Relaxed structures: Im-3m Fe(110) on P-4m2 Ga2AsP(100) [zincblende (110)]

4 cells of Fe(110) on 1 of Ga2AsP(100), with [1-10] along [010]; the film is strained by −2.6% and −3.1% in the plane and +3.1% along its normal. The learned potential PET-MAD placed the film on the substrate, for up to three pairs of terminations. DFT then relaxed up to 6 Å on each side of the interface, with the rest of the substrate held and the rest of the film rigid, and the same atoms of each slab alone.

The interface (As6Fe24Ga12P6), relaxed in r2SCAN+rVV10:
48
Lattice="3.9122 0 0 0 5.5611 0 0 0 48" pbc="T T F"
As 0 0.17 6.881
Ga 1.956 4.547 7.616
Ga 0.007 1.435 9.003
P 1.962 2.784 9.15
As 0.004 0.038 11.042
Ga 1.96 4.15 11.1
Ga 0 1.439 13.028
P 1.956 2.781 13.028
As 0 0 14.984
Ga 1.956 4.122 14.984
Ga 0 1.439 16.94
P 1.956 2.781 16.94
As 0 0 18.896
Ga 1.956 4.122 18.896
Ga 0 1.439 20.852
P 1.956 2.781 20.852
As 0 0 22.808
Ga 1.956 4.122 22.808
Ga 3.91 1.443 24.766
P 1.954 2.781 24.78
As 3.909 5.547 26.713
Ga 1.954 4.102 26.761
Ga 3.908 1.257 28.738
P 1.951 2.939 28.846
Fe 3.905 2.887 30.628
Fe 1.949 1.374 30.663
Fe 1.949 4.263 30.702
Fe 3.905 0.015 30.809
Fe 1.949 0.037 32.772
Fe 3.905 1.44 32.772
Fe 1.949 2.811 32.756
Fe 3.905 4.197 32.773
Fe 3.905 0.034 34.829
Fe 1.948 1.424 34.829
Fe 3.905 2.813 34.828
Fe 1.948 4.204 34.83
Fe 1.948 0.033 36.885
Fe 3.904 1.423 36.885
Fe 1.948 2.813 36.885
Fe 3.904 4.203 36.885
Fe 3.904 0.033 38.967
Fe 1.948 1.423 38.967
Fe 3.904 2.813 38.967
Fe 1.948 4.203 38.967
Fe 1.948 0.033 41.049
Fe 3.904 1.423 41.049
Fe 1.948 2.813 41.049
Fe 3.904 4.203 41.049

The strained slab of Im-3m Fe(110) alone (Fe24), relaxed in r2SCAN+rVV10:
24
Lattice="3.9122 0 0 0 5.5611 0 0 0 24" pbc="T T F"
Fe 3.903 0.033 6.856
Fe 1.947 1.423 6.856
Fe 3.903 2.814 6.856
Fe 1.947 4.204 6.856
Fe 1.947 0.033 8.905
Fe 3.903 1.423 8.905
Fe 1.947 2.814 8.905
Fe 3.903 4.204 8.905
Fe 3.903 0.033 10.971
Fe 1.947 1.423 10.971
Fe 3.903 2.814 10.971
Fe 1.947 4.204 10.971
Fe 1.947 0.033 13.041
Fe 3.903 1.423 13.041
Fe 1.947 2.814 13.041
Fe 3.903 4.204 13.041
Fe 3.903 0.033 15.123
Fe 1.947 1.423 15.123
Fe 3.903 2.814 15.123
Fe 1.947 4.204 15.123
Fe 1.947 0.033 17.205
Fe 3.903 1.423 17.205
Fe 1.947 2.814 17.205
Fe 3.903 4.204 17.205

The interface (As6Fe24Ga12P6), relaxed in r2SCAN+rVV10:
48
Lattice="3.9122 0 0 0 5.5611 0 0 0 48" pbc="T T F"
P 1.956 2.947 6.894
Ga 3.911 1.808 7.436
Ga 1.962 4.116 8.962
As 0.005 5.553 9.006
Ga 0.002 1.444 10.977
P 1.958 2.796 10.963
As 0 0 12.924
Ga 1.956 4.122 12.924
Ga 0 1.439 14.88
P 1.956 2.781 14.88
As 0 0 16.836
Ga 1.956 4.122 16.836
Ga 0 1.439 18.792
P 1.956 2.781 18.792
As 0 0 20.748
Ga 1.956 4.122 20.748
Ga 0 1.439 22.704
P 1.956 2.781 22.704
As 3.911 0.006 24.682
Ga 1.955 4.132 24.661
Ga 3.91 1.454 26.642
P 1.954 2.785 26.613
As 3.908 0.107 28.695
Ga 1.953 3.92 28.66
Fe 1.95 0.003 30.62
Fe 3.906 4.061 30.649
Fe 3.906 1.391 30.713
Fe 1.949 2.709 30.774
Fe 3.906 5.506 32.747
Fe 1.95 1.333 32.762
Fe 3.906 2.733 32.765
Fe 1.95 4.131 32.757
Fe 3.906 1.34 34.821
Fe 1.949 2.731 34.819
Fe 3.906 4.121 34.819
Fe 1.949 5.509 34.816
Fe 1.949 1.34 36.876
Fe 3.906 2.731 36.876
Fe 1.949 4.121 36.876
Fe 3.906 5.511 36.876
Fe 3.906 1.34 38.958
Fe 1.949 2.731 38.958
Fe 3.906 4.121 38.958
Fe 1.949 5.511 38.958
Fe 1.949 1.34 41.04
Fe 3.906 2.731 41.04
Fe 1.949 4.121 41.04
Fe 3.906 5.511 41.04
